Relaxed structures: Pm-3m TbMg(100) on Im-3m W(110)

3 cells of TbMg(100) on 6 of W(110), with [011] along [1-1-1]; the film is strained by +2.1% and −3.7% in the plane and +1.4% along its normal. The learned potential PET-MAD placed the film on the substrate, for up to three pairs of terminations. DFT then relaxed up to 6 Å on each side of the interface, with the rest of the substrate held and the rest of the film rigid, and the same atoms of each slab alone.

The interface (12 Mg, 12 Tb and 36 W atoms), relaxed in r2SCAN+rVV10:
60
Lattice="5.4713 0 0 -2.7356 7.7376 0 0 0 40.32" pbc="T T F"
W 0.913 1.292 6.507
W 3.648 1.292 6.507
W 0.001 3.872 6.507
W 2.737 3.872 6.507
W -0.911 6.451 6.507
W 1.825 6.451 6.507
W 0.001 0.001 8.658
W 2.737 0.001 8.658
W -0.911 2.58 8.658
W 1.825 2.58 8.658
W -1.823 5.16 8.658
W 0.913 5.16 8.658
W 0.912 1.29 10.886
W 3.648 1.29 10.886
W 0 3.869 10.886
W 2.736 3.869 10.886
W -0.912 6.448 10.886
W 1.824 6.448 10.886
W 2.735 0.002 13.116
W -0.911 2.583 13.115
W 1.824 2.579 13.12
W -1.824 5.159 13.12
W 0.91 5.159 13.116
W 2.735 7.735 13.117
W 2.734 3.872 15.349
W 0.917 1.297 15.352
W 3.642 1.282 15.352
W 0.001 3.869 15.352
W -0.922 6.444 15.352
W 1.825 6.454 15.353
W 2.756 0.049 17.537
W 4.542 2.613 17.529
W 1.794 2.556 17.578
W 0.915 5.144 17.563
W -1.808 5.175 17.574
W 2.72 7.684 17.562
Tb -0.15 1.432 20.106
Tb 2.543 3.978 20.095
Tb -0.318 6.52 20.099
Mg 2.544 1.408 22.192
Mg -0.211 3.996 22.227
Mg 2.477 6.562 22.199
Tb -0.214 1.409 24.075
Tb 2.516 3.991 24.102
Tb -0.228 6.569 24.092
Mg 2.516 1.412 25.995
Mg -0.22 3.991 25.995
Mg 2.516 6.57 25.995
Tb -0.22 1.412 27.916
Tb 2.516 3.991 27.916
Tb -0.22 6.57 27.916
Mg 2.519 1.412 29.825
Mg -0.216 3.991 29.825
Mg 2.519 6.57 29.825
Tb -0.217 1.41 31.768
Tb 2.518 3.989 31.768
Tb -0.217 6.569 31.768
Mg 2.521 1.411 33.749
Mg -0.215 3.991 33.749
Mg 2.521 6.57 33.749

The strained slab of Pm-3m TbMg(100) alone (12 Mg and 12 Tb atoms), relaxed in r2SCAN+rVV10:
24
Lattice="5.4713 0 0 -2.7356 7.7376 0 0 0 26.88" pbc="T T F"
Tb -0.228 1.418 6.787
Tb 2.508 3.997 6.787
Tb -0.228 6.577 6.787
Mg 2.508 1.418 8.605
Mg -0.228 3.997 8.605
Mg 2.508 6.576 8.605
Tb -0.228 1.418 10.477
Tb 2.507 3.997 10.477
Tb -0.228 6.577 10.477
Mg 2.507 1.418 12.425
Mg -0.229 3.997 12.425
Mg 2.507 6.576 12.425
Tb -0.229 1.418 14.347
Tb 2.507 3.997 14.347
Tb -0.229 6.576 14.347
Mg 2.51 1.418 16.255
Mg -0.226 3.997 16.255
Mg 2.51 6.576 16.255
Tb -0.227 1.416 18.199
Tb 2.509 3.995 18.199
Tb -0.227 6.575 18.199
Mg 2.511 1.418 20.18
Mg -0.224 3.997 20.18
Mg 2.511 6.576 20.18

The interface (12 Mg, 12 Tb and 36 W atoms), relaxed in r2SCAN+rVV10:
60
Lattice="5.4713 0 0 -2.7356 7.7376 0 0 0 40.32" pbc="T T F"
W 0.913 1.292 7.217
W 3.648 1.292 7.217
W 0.001 3.872 7.217
W 2.737 3.872 7.217
W -0.911 6.451 7.217
W 1.825 6.451 7.217
W 0.001 0.001 9.368
W 2.737 0.001 9.368
W -0.911 2.58 9.368
W 1.825 2.58 9.368
W -1.823 5.16 9.368
W 0.913 5.16 9.368
W 0.912 1.29 11.596
W 3.648 1.29 11.596
W 0 3.869 11.596
W 2.736 3.869 11.596
W -0.912 6.448 11.596
W 1.824 6.448 11.596
W 0 0.003 13.829
W -0.912 2.58 13.825
W 1.823 2.577 13.828
W 0.912 5.161 13.826
W 3.646 5.156 13.826
W 0 7.737 13.825
W 0.911 1.29 16.061
W 3.647 1.29 16.057
W 0.01 3.867 16.057
W 2.738 3.869 16.06
W 1.821 6.448 16.06
W -0.923 6.45 16.058
W -0.892 2.583 18.221
W 3.628 5.12 18.246
W 0.929 5.197 18.246
W -0.022 7.734 18.221
W 5.452 0.003 18.333
W 1.841 2.578 18.333
Mg 3.646 1.291 20.383
Mg 0.245 3.826 20.41
Mg -1.163 6.492 20.41
Tb 3.106 3.886 21.596
Tb 1.448 6.431 21.59
Tb 0.91 1.29 21.671
Mg 3.644 1.289 23.582
Mg 0.613 3.899 23.589
Mg -1.535 6.42 23.59
Tb 0.907 1.29 25.63
Tb 3.642 3.869 25.63
Tb 0.907 6.448 25.63
Mg 3.642 1.29 27.552
Mg 0.907 3.869 27.552
Mg -1.829 6.448 27.552
Tb 0.908 1.29 29.478
Tb 3.644 3.869 29.478
Tb 0.908 6.448 29.478
Mg 3.647 1.29 31.406
Mg 0.911 3.87 31.406
Mg -1.825 6.449 31.406
Tb 0.911 1.288 33.276
Tb 3.647 3.868 33.276
Tb 0.911 6.447 33.276

The strained slab of Pm-3m TbMg(100) alone (12 Mg and 12 Tb atoms), relaxed in r2SCAN+rVV10:
24
Lattice="5.4713 0 0 -2.7356 7.7376 0 0 0 26.88" pbc="T T F"
Mg 3.638 1.294 6.667
Mg 0.903 3.873 6.667
Mg -1.833 6.452 6.667
Tb 0.902 1.294 8.701
Tb 3.637 3.873 8.701
Tb 0.902 6.452 8.701
Mg 3.637 1.294 10.63
Mg 0.901 3.873 10.63
Mg -1.834 6.452 10.63
Tb 0.901 1.294 12.533
Tb 3.636 3.873 12.533
Tb 0.901 6.452 12.533
Mg 3.636 1.294 14.455
Mg 0.901 3.873 14.455
Mg -1.835 6.452 14.455
Tb 0.902 1.294 16.382
Tb 3.638 3.873 16.382
Tb 0.902 6.452 16.382
Mg 3.64 1.295 18.309
Mg 0.905 3.874 18.309
Mg -1.831 6.453 18.309
Tb 0.905 1.293 20.179
Tb 3.641 3.872 20.179
Tb 0.905 6.451 20.179
